Relaxed structures from a DFT study of Ti on Si's site next to a vacancy of C in SiC (P63mc)

They can include metastable forms and reference structures, such as a clean host or a free molecule. Learned potentials proposed many of the starting structures, and made any amorphous part.

A periodic cell (C79Si79Ti, charge -2), relaxed in HSE06:
159
Lattice="-6.1558 10.6622 0 7.6948 -2.6655 -10.0772 -12.3116 -5.3311 0" pbc="T T T"
Si -4.468 2.637 -10.057
Si -2.982 5.216 -10.057
C -6.159 -5.326 -8.189
C -3.073 -5.331 -8.193
C -7.706 -2.668 -8.186
C -4.622 -2.669 -8.188
C -1.539 -2.666 -8.191
C 1.536 -2.658 -8.188
C 4.613 -2.65 -8.185
C -9.24 0 -8.189
C -6.167 -0.01 -8.183
C -3.09 0 -8.192
C -0.016 0.012 -8.2
C 3.067 0.007 -8.191
C -10.774 2.673 -8.19
C -7.696 2.66 -8.192
C -1.588 2.694 -8.167
C 1.519 2.675 -8.198
C -6.148 5.329 -8.191
C -0.009 5.343 -8.192
C -4.65 2.651 -8.143
C -3.084 5.368 -8.142
Si -4.616 -6.216 -7.56
Si -6.161 -3.552 -7.555
Si -3.077 -3.554 -7.561
Si 0.002 -3.556 -7.564
Si -7.703 -0.891 -7.556
Si -4.619 -0.887 -7.558
Si -1.55 -0.879 -7.569
Si 1.522 -0.878 -7.568
Si 4.611 -0.881 -7.557
Si -9.236 1.779 -7.564
Si -3.087 1.796 -7.564
Si -0.052 1.806 -7.595
Si 3.056 1.784 -7.564
Si -7.684 4.437 -7.568
Si -4.606 4.436 -7.555
Si -1.562 4.442 -7.564
Si 1.521 4.449 -7.566
Si -0.008 7.112 -7.563
Si -6.161 1.771 -7.547
Si -3.084 7.118 -7.547
C -7.695 -6.213 -5.663
C -9.239 -3.552 -5.665
C -6.156 -3.555 -5.662
C -3.075 -3.557 -5.669
C -10.778 -0.885 -5.665
C -7.699 -0.894 -5.659
C -4.618 -0.894 -5.662
C -1.542 -0.883 -5.671
C 1.534 -0.882 -5.666
C -12.318 1.782 -5.667
C -9.238 1.776 -5.667
C -6.167 1.762 -5.65
C -3.088 1.771 -5.652
C -0.006 1.783 -5.675
C -10.77 4.443 -5.669
C -7.684 4.433 -5.681
C -4.615 4.441 -5.656
C -1.54 4.456 -5.652
C -6.156 7.109 -5.667
C -3.082 7.125 -5.649
Si -1.547 2.671 -5.05
Si -6.149 -5.33 -5.028
Si -7.695 -2.67 -5.035
Si -4.613 -2.673 -5.028
Si -1.54 -2.659 -5.046
Si -9.237 -0.001 -5.039
Si -6.156 -0.01 -5.03
Si -3.082 0.002 -5.037
Si -0.005 0.011 -5.047
Si 3.077 0.002 -5.039
Si -13.853 2.672 -5.034
Si -10.779 2.665 -5.044
Si -7.694 2.66 -5.04
Si -4.622 2.66 -5.039
Si 1.53 2.667 -5.046
Si -9.22 5.323 -5.048
Si -6.152 5.328 -5.044
Si -3.078 5.338 -5.039
Si -0.007 5.335 -5.038
Si -4.621 8.003 -5.036
C -10.769 -2.664 -3.153
C -4.607 -2.676 -3.154
C 0.003 0.008 -3.153
C -10.783 2.658 -3.166
C -7.691 2.653 -3.158
C -1.54 2.669 -3.152
C -12.3 5.324 -3.154
C -9.19 5.304 -3.186
C -6.149 5.331 -3.161
C -7.696 8.011 -3.167
C -9.226 -5.331 -3.147
C -7.686 -2.674 -3.149
C -12.31 0 -3.148
C -9.231 -0.004 -3.149
C -6.15 -0.015 -3.142
C -3.075 0.001 -3.149
C -13.85 2.663 -3.148
C -4.621 2.665 -3.147
C -3.08 5.333 -3.147
C -4.621 8.001 -3.147
Si -7.667 -4.454 -2.509
Si -10.764 -4.441 -2.519
Si -12.311 -1.778 -2.52
Si -9.222 -1.783 -2.518
Si -6.132 -1.8 -2.507
Si -3.079 -1.777 -2.504
Si -13.852 0.886 -2.515
Si -10.772 0.886 -2.513
Si -7.687 0.881 -2.513
Si -4.615 0.886 -2.516
Si -1.538 0.894 -2.518
Si -9.241 3.531 -2.526
Si -15.388 3.551 -2.517
Si -12.31 3.553 -2.503
Si -6.164 3.557 -2.522
Si -3.082 3.555 -2.52
Si -10.727 6.191 -2.457
Si -7.683 6.238 -2.529
Si -4.621 6.22 -2.516
Si -6.16 8.892 -2.516
C -9.275 3.454 -0.678
C -7.641 6.31 -0.68
C -10.742 -4.438 -0.624
C -12.307 -1.786 -0.625
C -9.208 -1.79 -0.624
C -6.105 -1.824 -0.617
C -13.862 0.865 -0.62
C -10.781 0.853 -0.621
C -7.676 0.87 -0.621
C -4.617 0.897 -0.623
C -1.524 0.908 -0.623
C -15.39 3.547 -0.624
C -12.345 3.493 -0.621
C -3.086 3.55 -0.624
C -6.173 3.565 -0.63
C -13.785 6.197 -0.619
C -4.619 6.219 -0.622
C -9.205 8.947 -0.622
C -6.14 8.918 -0.623
Ti -9.554 5.512 -0.252
Si -12.294 -5.314 -0.003
Si -13.849 -2.66 -0.002
Si -10.755 -2.666 -0.005
Si -7.651 -2.69 -0.006
Si -12.315 -0.013 -0.001
Si -9.224 -0.009 -0.006
Si -6.134 -0.034 -0.003
Si -3.071 0.021 -0.001
Si -13.861 2.646 0.001
Si -10.787 2.648 -0.016
Si -7.727 2.677 -0.018
Si -4.636 2.672 -0.005
Si -15.344 5.325 -0.004
Si -3.09 5.325 -0.001
Si -6.199 5.354 -0.016
Si -7.694 8.022 -0.017
Si -4.622 8.001 -0.005
